Computed properties of Rb4MoSeS3 (R3m)

This crystal was modelled from Rb4MoS4 (P-43m; itself a randomly generated crystal) by replacing 25% of the S by Se in an ordered pattern.

The geometry is from PBE (VASP, 450 eV cutoff) under symmetry constraints. Single-point runs followed with the hybrid HSE06@PBE (GPAW). Values from the machine-learned potential PET-OMat-S follow a separate relaxation.

Computing times, on virtual CPUs of a shared server
Method | k-points | One run
PBE (VASP) | 4×4×4 | not given
HSE06@PBE (GPAW) | 2×2×2 | 97 s on 2 CPUs
PET-OMat-S | n/a | under 1 s on 1 CPU
One run is the wall time to compute the 9-atom cell from scratch, at fixed geometry with those k-points, plus any analysis of its bands, orbitals and charges, which differs between methods.

The formation energy's elemental references include the S8 molecule. The spins were started parallel, and another order may lie lower. A review of the runs doubts the band gap from HSE06@PBE (GPAW), as the k-points may have missed a band edge, or a crossing of bands.

data_Rb4MoSeS3
_symmetry_space_group_name_H-M 'R3m'
_symmetry_Int_Tables_number 160
_cell_length_a 9.622
_cell_length_b 9.622
_cell_length_c 11.924
_cell_angle_alpha 90
_cell_angle_beta 90
_cell_angle_gamma 120
loop_
_atom_site_label
_atom_site_fract_x
_atom_site_fract_y
_atom_site_fract_z
Se1 0 0 0.7029
S1 0.2017 0.4033 0.0995
Rb1 0.5244 0.0489 0.2643
Rb2 0 0 0.2117
Mo1 0 0 0.4939

Property | Method and value
Band gap (eV) | PBE gives 0.35, HSE06@PBE gives 1.44
Formation energy (eV/atom) | PBE gives −0.856, PET-OMat-S gives −0.865
Spin moment per atom (μB) | PBE gives 0.22, HSE06@PBE gives 0.22
Volume per atom (Å³) | PBE gives 35.41, PET-OMat-S gives 35.41
Bulk modulus (GPa) | PET-OMat-S gives 13
Harmonic-mean hole mass (m_e) | PBE gives 2.50

In PBE the valence edge is mainly Mo d and S p.

At 0 K, PET-OMat-S finds no imaginary vibration in a supercell of 72 atoms.